Relaxed structures: Im-3m W(111) on P63/mmc ZrNi3(0001)

4 cells of W(111) on 3 of ZrNi3(0001), with [1-10] along [1-100]; the film is strained by +1.7% and +1.7% in the plane and −1.1% along its normal. The learned potential PET-MAD placed the film on the substrate, for up to three pairs of terminations. DFT then relaxed up to 6 Å on each side of the interface, with the rest of the substrate held and the rest of the film rigid, and the same atoms of each slab alone.

The interface (Ni54W52Zr18), relaxed in r2SCAN+rVV10:
124
Lattice="0 9.0903 0 -7.8724 -4.5451 0 0 0 36" pbc="T T F"
Zr -7.87 -1.513 6.525
Zr -2.622 -1.513 6.525
Zr -5.246 3.032 6.525
Ni -5.248 -1.495 6.574
Ni -3.953 0.746 6.573
Ni -6.544 0.751 6.572
Ni -1.296 0.751 6.572
Ni -2.624 3.05 6.574
Ni -6.577 5.291 6.573
Ni -3.92 5.296 6.572
Ni -1.328 5.291 6.573
Ni 0 7.596 6.574
Zr -5.248 -3.029 8.649
Ni -6.484 -0.712 8.632
Ni -4.012 -0.713 8.631
Ni -1.236 -0.712 8.632
Ni -5.248 1.429 8.63
Ni 0.001 1.429 8.63
Zr -2.624 1.516 8.649
Ni -6.636 3.832 8.631
Ni -3.86 3.833 8.632
Ni -1.388 3.832 8.631
Ni -2.623 5.974 8.63
Zr 0 6.061 8.649
Ni -6.655 -3.842 10.77
Zr -2.624 -1.515 10.757
Ni -5.248 -1.404 10.77
Ni -6.466 0.703 10.769
Ni -4.031 0.703 10.77
Ni -1.217 0.703 10.769
Zr -5.248 3.03 10.757
Zr 0 3.03 10.757
Ni -2.624 3.141 10.77
Ni -3.842 5.249 10.769
Ni -1.407 5.248 10.77
Ni 0 7.686 10.77
Ni -7.861 -3.075 12.95
Zr -5.26 -3.017 12.867
Ni -6.509 -0.732 12.923
Ni -4.048 -0.695 12.857
Ni -1.166 -0.665 12.869
Ni -5.254 1.398 12.888
Zr -2.617 1.526 12.882
Ni -6.629 3.85 12.907
Ni -3.854 3.836 12.897
Ni -1.356 3.81 12.932
Ni -2.614 5.91 12.859
Zr -0.004 6.057 12.876
Zr -2.566 7.572 14.837
Ni -6.588 -3.792 15.049
Ni -5.218 -1.362 15.038
Ni -6.491 0.689 14.979
Ni -4.011 0.708 15.008
Ni -1.194 0.71 15.041
Zr -5.279 2.956 15.003
Ni -7.842 3.144 15.033
Ni -2.643 3.176 15
Ni -1.425 5.227 15.05
Ni -3.893 5.356 14.954
Zr -7.853 -1.519 15.225
Ni -4.019 4.088 16.868
Ni -3.61 -0.722 17.012
Zr -2.591 1.693 17.031
Zr -7.857 1.298 17.059
Ni -6.579 3.9 17.094
Ni -2.645 6.178 17.126
Ni -1.241 8.26 17.134
Zr -5.388 -2.645 17.243
Ni -5.852 -0.096 17.339
Ni -0.035 1.224 17.262
Ni -1.764 4.022 17.616
Ni -5.114 2.544 18.34
W -7.798 -1.604 18.937
W -4.004 0.441 19.09
W -7.764 3.027 19.087
W -3.821 4.955 19.067
W -2.567 7.352 19.67
W -6.532 0.606 19.819
W -2.599 2.778 19.85
W -6.481 5.149 19.798
W -5.187 -1.74 20.645
W -1.285 0.581 20.614
W -1.249 5.176 20.587
W -5.21 2.847 20.786
W -7.825 -1.692 21.565
W -3.898 0.548 21.629
W -7.838 2.861 21.633
W -3.878 5.117 21.617
W -6.527 0.563 22.504
W -2.563 2.847 22.495
W -6.523 5.132 22.499
W -2.573 7.384 22.47
W -5.2 -1.701 23.367
W -1.267 0.579 23.359
W -5.201 2.849 23.404
W -1.264 5.121 23.358
W -7.827 -1.698 24.29
W -3.891 0.574 24.29
W -7.827 2.847 24.29
W -3.891 5.119 24.29
W -6.514 0.573 25.203
W -2.577 2.845 25.203
W -6.514 5.118 25.203
W -2.577 7.39 25.203
W -5.202 -1.701 26.094
W -1.266 0.572 26.094
W -5.202 2.845 26.094
W -1.266 5.117 26.094
W -7.825 -1.702 27.023
W -3.889 0.571 27.023
W -7.825 2.843 27.023
W -3.889 5.116 27.023
W -6.511 0.57 27.926
W -2.575 2.843 27.926
W -6.511 5.115 27.926
W -2.575 7.388 27.926
W -5.2 -1.707 28.735
W -1.264 0.566 28.735
W -5.2 2.838 28.735
W -1.264 5.111 28.735
W -7.824 -1.704 29.512
W -3.888 0.568 29.512
W -7.824 2.841 29.512
W -3.888 5.114 29.512

The strained slab of Im-3m W(111) alone (W52), relaxed in r2SCAN+rVV10:
52
Lattice="0 9.0903 0 -7.8724 -4.5451 0 0 0 24" pbc="T T F"
W -7.798 -1.692 6.832
W -3.861 0.58 6.832
W -7.798 2.853 6.832
W -3.861 5.125 6.832
W -6.487 0.576 7.546
W -2.551 2.849 7.546
W -6.487 5.121 7.546
W -2.551 7.394 7.546
W -5.17 -1.686 8.247
W -1.234 0.587 8.247
W -5.17 2.859 8.247
W -1.234 5.132 8.247
W -7.796 -1.69 9.285
W -3.86 0.582 9.285
W -7.796 2.855 9.285
W -3.86 5.128 9.285
W -6.485 0.581 10.152
W -2.549 2.854 10.152
W -6.485 5.126 10.152
W -2.549 7.399 10.152
W -5.17 -1.688 11.05
W -1.234 0.585 11.05
W -5.17 2.857 11.05
W -1.234 5.13 11.05
W -7.794 -1.685 11.987
W -3.858 0.587 11.987
W -7.794 2.86 11.987
W -3.858 5.132 11.987
W -6.481 0.586 12.9
W -2.545 2.858 12.9
W -6.481 5.131 12.9
W -2.545 7.403 12.9
W -5.169 -1.688 13.791
W -1.233 0.585 13.791
W -5.169 2.858 13.791
W -1.233 5.13 13.791
W -7.792 -1.689 14.719
W -3.856 0.584 14.719
W -7.792 2.856 14.719
W -3.856 5.129 14.719
W -6.478 0.583 15.622
W -2.542 2.856 15.622
W -6.478 5.128 15.622
W -2.542 7.401 15.622
W -5.167 -1.694 16.432
W -1.231 0.579 16.432
W -5.167 2.851 16.432
W -1.231 5.124 16.432
W -7.792 -1.691 17.209
W -3.855 0.581 17.209
W -7.792 2.854 17.209
W -3.855 5.127 17.209
